Relaxed point defects in MgIn2N2 (P63/mmc)

Each is one defect in a periodic cell, named by the atoms that it adds and removes. Nearby atoms may have rearranged, and its site needn't be the most stable one. Unless it was free, the lattice is the bulk crystal's, which may come from another functional.

N in place of one In atom (In35Mg18N37, charge +1, atomic moments summing to 0.7 μB), loosely relaxed in r2SCAN:
90
Lattice="9.9135 0 0 4.9568 8.5853 0 0 0 15.3785" pbc="T T T"
Mg 3.308 0.002 0.002
Mg 11.561 2.863 0.013
Mg 9.913 5.731 0.003
N 3.299 1.912 1.291
N 6.613 1.913 1.277
N 9.915 1.912 1.293
N 4.963 4.777 1.296
N 8.267 4.775 1.29
N 11.564 4.768 1.291
N 6.614 7.639 1.29
N 9.913 7.633 1.285
N 13.222 7.637 1.276
In 1.649 0.956 2.437
In 4.956 0.96 2.402
In 8.26 0.956 2.412
In 3.306 3.819 2.423
In 6.616 3.818 2.428
In 9.912 3.817 2.437
In 4.96 6.687 2.429
In 8.259 6.68 2.417
In 11.568 6.678 2.403
In 8.233 0.945 5.213
In 4.938 0.985 5.185
In 3.302 3.82 5.248
In 8.231 6.668 5.22
In 11.576 6.656 5.184
In 1.623 0.951 5.266
In 6.614 3.835 5.261
In 9.89 3.802 5.265
In 4.971 6.682 5.261
N 6.569 1.911 6.34
N 9.925 7.645 6.32
N 13.194 7.604 6.339
N 3.287 1.897 6.409
N 9.883 1.898 6.429
N 4.953 4.775 6.404
N 11.542 4.771 6.407
N 8.29 4.78 6.454
N 6.626 7.663 6.456
Mg 1.702 2.898 7.646
Mg 9.928 5.888 7.571
Mg 8.405 8.526 7.571
Mg 11.516 8.563 7.619
Mg 9.714 0.027 7.69
Mg 8.179 2.688 7.69
Mg 4.95 2.856 7.677
Mg 6.63 5.744 7.707
Mg 13.202 5.732 7.675
N 8.042 0.836 8.81
N 4.838 0.944 8.972
N 3.342 3.846 8.985
N 6.65 3.806 8.976
N 11.491 6.592 8.969
N 4.96 6.732 8.976
N 8.244 6.675 8.991
N 1.309 1.362 9.289
N 10.08 3.326 9.289
N 10.255 2.115 9.875
In 6.664 1.857 10.095
In 8.293 4.687 10.149
In 5.013 4.811 10.119
In 9.894 7.628 10.138
In 6.547 7.714 10.147
In 13.194 7.717 10.095
In 3.369 2.001 10.195
In 11.67 4.793 10.193
In 6.622 1.922 12.915
In 9.948 1.933 12.888
In 4.97 4.784 12.936
In 9.922 7.641 12.947
In 13.232 7.644 12.917
In 3.309 1.926 12.981
In 8.273 4.772 12.956
In 11.578 4.774 12.981
In 6.613 7.65 12.956
N 8.286 0.975 14.038
N 1.663 0.964 14.093
N 4.974 0.964 14.078
N 3.328 3.835 14.097
N 6.616 3.823 14.071
N 9.923 3.828 14.092
N 4.963 6.689 14.071
N 8.264 6.684 14.073
N 11.578 6.695 14.078
Mg 6.61 0.004 15.359
Mg 9.92 0.02 15.358
Mg 4.974 2.879 15.372
Mg 8.277 2.864 15.359
Mg 3.324 5.737 15.372
Mg 6.612 5.73 15.374

N in place of one In atom (In35Mg18N37, charge -1, atomic moments summing to 0.7 μB), loosely relaxed in r2SCAN:
90
Lattice="9.9135 0 0 4.9568 8.5853 0 0 0 15.3785" pbc="T T T"
N 3.312 1.911 1.291
N 6.623 1.902 1.27
N 9.924 1.908 1.29
N 4.969 4.768 1.288
N 8.274 4.765 1.281
N 11.573 4.765 1.291
N 6.622 7.631 1.294
N 9.921 7.631 1.276
N 13.23 7.642 1.276
In 1.66 0.954 2.439
In 4.965 0.953 2.409
In 8.271 0.958 2.428
In 3.317 3.814 2.433
In 6.623 3.81 2.424
In 9.918 3.813 2.432
In 4.968 6.679 2.423
In 8.271 6.673 2.416
In 11.574 6.68 2.405
In 4.911 0.967 5.209
In 8.227 6.678 5.219
In 11.563 6.67 5.203
In 1.621 0.964 5.284
In 8.224 0.976 5.262
In 3.287 3.806 5.273
In 6.584 3.821 5.251
In 9.875 3.82 5.259
In 4.955 6.686 5.261
N 6.535 1.913 6.324
N 9.915 7.621 6.344
N 13.198 7.618 6.339
N 3.26 1.887 6.444
N 9.903 1.91 6.436
N 4.933 4.781 6.397
N 8.224 4.798 6.352
N 11.553 4.788 6.35
N 6.604 7.664 6.441
Mg 8.396 8.487 7.611
Mg 11.518 8.562 7.647
Mg 9.729 0.035 7.725
Mg 4.933 2.857 7.695
Mg 11.433 3.013 7.748
Mg 6.602 5.731 7.698
Mg 9.908 5.749 7.669
Mg 13.183 5.76 7.711
Mg 8.369 2.807 7.824
N 8.041 0.899 8.768
N 9.894 3.995 8.837
N 4.839 0.968 8.982
N 3.273 3.823 8.975
N 6.579 3.839 8.978
N 4.959 6.72 8.986
N 8.242 6.732 8.964
N 11.572 6.694 8.993
N 1.295 1.176 9.628
In 6.663 1.893 10.064
In 8.317 4.705 10.084
In 4.929 4.789 10.115
In 11.481 4.756 10.106
In 9.926 7.64 10.118
In 13.252 7.806 10.108
In 3.321 1.981 10.199
In 6.62 7.519 10.203
N 10.24 1.103 10.497
In 10.027 1.904 12.786
In 6.643 1.916 12.888
In 4.971 4.777 12.927
In 8.295 4.759 12.909
In 11.592 4.774 12.914
In 9.938 7.635 12.933
In 13.251 7.637 12.907
In 3.31 1.918 12.976
In 6.637 7.621 12.977
N 8.326 0.989 14.005
N 1.691 0.931 14.123
N 4.994 0.965 14.071
N 3.325 3.834 14.098
N 6.63 3.818 14.059
N 9.945 3.809 14.064
N 4.972 6.673 14.095
N 8.297 6.659 14.088
N 11.591 6.689 14.078
Mg 0.023 0.027 15.345
Mg 6.628 0.007 15.349
Mg 8.311 2.849 15.319
Mg 1.655 2.862 15.363
Mg 4.985 2.872 15.358
Mg 3.328 5.726 15.356
Mg 6.629 5.712 15.364
Mg 9.928 5.718 15.353
Mg 8.276 8.583 15.375

N in place of one In atom (In35Mg18N37, charge -3, atomic moments summing to 0.6 μB), loosely relaxed in r2SCAN:
90
Lattice="9.9135 0 0 4.9568 8.5853 0 0 0 15.3785" pbc="T T T"
Mg 4.955 8.561 0
N 3.306 1.905 1.292
N 6.6 1.903 1.288
N 9.907 1.89 1.286
N 8.266 4.749 1.261
N 11.552 4.748 1.264
N 4.953 4.751 1.288
N 6.601 7.617 1.294
N 9.908 7.628 1.266
N 13.211 7.618 1.294
In 1.65 0.945 2.434
In 4.952 0.943 2.413
In 8.252 0.943 2.435
In 3.297 3.808 2.429
In 6.606 3.806 2.429
In 9.908 3.796 2.423
In 4.949 6.658 2.437
In 8.26 6.664 2.407
In 11.553 6.662 2.408
In 4.952 0.993 5.211
In 8.256 6.712 5.222
In 11.554 6.708 5.222
In 1.654 0.992 5.273
In 8.246 0.991 5.27
In 3.3 3.861 5.262
In 6.607 3.857 5.265
In 9.906 3.855 5.262
In 4.951 6.723 5.265
N 6.572 1.949 6.328
N 3.33 1.952 6.326
N 11.565 4.817 6.348
N 13.192 7.649 6.33
N 6.619 7.652 6.336
N 9.905 1.948 6.366
N 4.954 4.812 6.381
N 8.251 4.823 6.35
N 9.907 7.674 6.36
Mg 3.322 0.048 7.679
Mg 6.598 0.043 7.682
Mg 4.959 2.904 7.702
Mg 6.607 5.809 7.72
Mg 9.912 5.788 7.687
Mg 13.22 5.812 7.721
Mg 9.916 0.236 7.826
Mg 8.389 2.86 7.826
Mg 11.456 2.871 7.808
N 1.788 0.976 8.776
N 8.132 0.965 8.795
N 9.914 4.003 8.841
N 4.956 1.023 8.998
N 3.318 3.883 8.967
N 6.602 3.878 8.971
N 4.955 6.738 8.96
N 8.246 6.738 8.981
N 11.572 6.728 8.974
In 3.217 1.945 10.068
In 6.696 1.939 10.072
In 4.959 4.848 10.107
In 8.318 4.787 10.07
In 11.513 4.784 10.068
In 9.918 7.682 10.1
In 13.277 7.844 10.107
In 6.551 7.859 10.085
N 9.969 0.139 11.608
In 9.93 1.791 12.929
In 3.302 1.895 12.9
In 6.619 1.893 12.897
In 4.958 4.773 12.919
In 8.251 4.763 12.889
In 11.584 4.761 12.889
In 6.588 7.639 12.93
In 9.919 7.612 12.913
In 13.243 7.632 12.9
N 9.918 3.723 13.977
N 8.222 0.938 14.132
N 4.961 0.95 14.064
N 3.309 3.806 14.079
N 6.61 3.806 14.071
N 4.952 6.643 14.127
N 8.282 6.641 14.102
N 11.536 6.632 14.105
N 1.705 0.943 14.15
Mg 1.673 2.825 15.343
Mg 8.243 2.819 15.34
Mg 4.956 2.856 15.347
Mg 3.311 5.709 15.343
Mg 6.595 5.707 15.345
Mg 9.911 5.72 15.346
Mg 8.261 8.58 15.346
Mg 11.573 8.577 15.339

N in place of one In atom (In35Mg18N37, charge -5, atomic moments summing to 0.5 μB), loosely relaxed in r2SCAN:
90
Lattice="9.9135 0 0 4.9568 8.5853 0 0 0 15.3785" pbc="T T T"
N 3.304 1.911 1.298
N 6.602 1.91 1.294
N 9.908 1.895 1.303
N 4.954 4.759 1.293
N 8.253 4.755 1.302
N 11.564 4.755 1.304
N 6.603 7.629 1.303
N 9.909 7.633 1.291
N 13.213 7.629 1.304
In 4.953 0.95 2.408
In 8.253 0.95 2.429
In 1.651 0.951 2.429
In 3.304 3.812 2.43
In 6.601 3.809 2.43
In 9.908 3.802 2.425
In 4.951 6.672 2.422
In 8.259 6.672 2.409
In 11.557 6.673 2.411
In 4.95 0.988 5.206
In 8.258 6.703 5.219
In 11.555 6.701 5.219
In 1.654 0.984 5.279
In 8.247 0.983 5.277
In 6.602 3.848 5.264
In 9.907 3.843 5.264
In 3.302 3.851 5.26
In 4.951 6.712 5.262
N 3.331 1.945 6.323
N 6.569 1.941 6.322
N 8.249 4.811 6.337
N 11.566 4.808 6.335
N 6.62 7.641 6.325
N 13.194 7.639 6.32
N 9.908 7.671 6.34
N 9.906 1.939 6.371
N 4.953 4.803 6.38
Mg 3.33 0.026 7.696
Mg 6.591 0.023 7.697
Mg 4.956 2.891 7.724
Mg 6.619 5.807 7.734
Mg 9.915 5.787 7.701
Mg 13.21 5.809 7.738
Mg 8.389 2.855 7.847
Mg 11.457 2.862 7.833
Mg 9.92 0.221 7.861
N 1.793 0.956 8.771
N 8.124 0.954 8.783
N 9.915 3.994 8.832
N 4.955 6.727 8.938
N 8.269 6.715 8.925
N 11.561 6.715 8.927
N 4.956 1.01 8.981
N 3.309 3.871 8.968
N 6.603 3.868 8.974
In 3.205 1.922 10.085
In 6.697 1.919 10.085
In 8.327 4.789 10.09
In 11.499 4.788 10.093
In 4.954 4.852 10.114
In 9.915 7.663 10.109
In 6.562 7.837 10.122
In 13.283 7.84 10.131
N 9.946 0.105 11.579
In 9.925 1.883 12.743
In 3.267 1.889 12.897
In 6.639 1.89 12.897
In 4.954 4.794 12.914
In 8.281 4.759 12.903
In 11.549 4.76 12.903
In 6.592 7.646 12.879
In 9.913 7.603 12.917
In 13.252 7.65 12.878
N 1.686 0.949 14.149
N 4.959 0.956 14.08
N 8.233 0.951 14.134
N 3.312 3.815 14.087
N 6.603 3.813 14.077
N 9.919 3.807 14.13
N 4.955 6.65 14.138
N 8.292 6.642 14.154
N 11.54 6.643 14.153
Mg 9.92 0.018 15.303
Mg 1.645 2.834 15.311
Mg 8.276 2.83 15.308
Mg 4.955 2.859 15.322
Mg 6.609 5.726 15.324
Mg 9.916 5.715 15.341
Mg 13.218 5.726 15.323
Mg 8.253 8.577 15.319
Mg 11.579 8.575 15.314
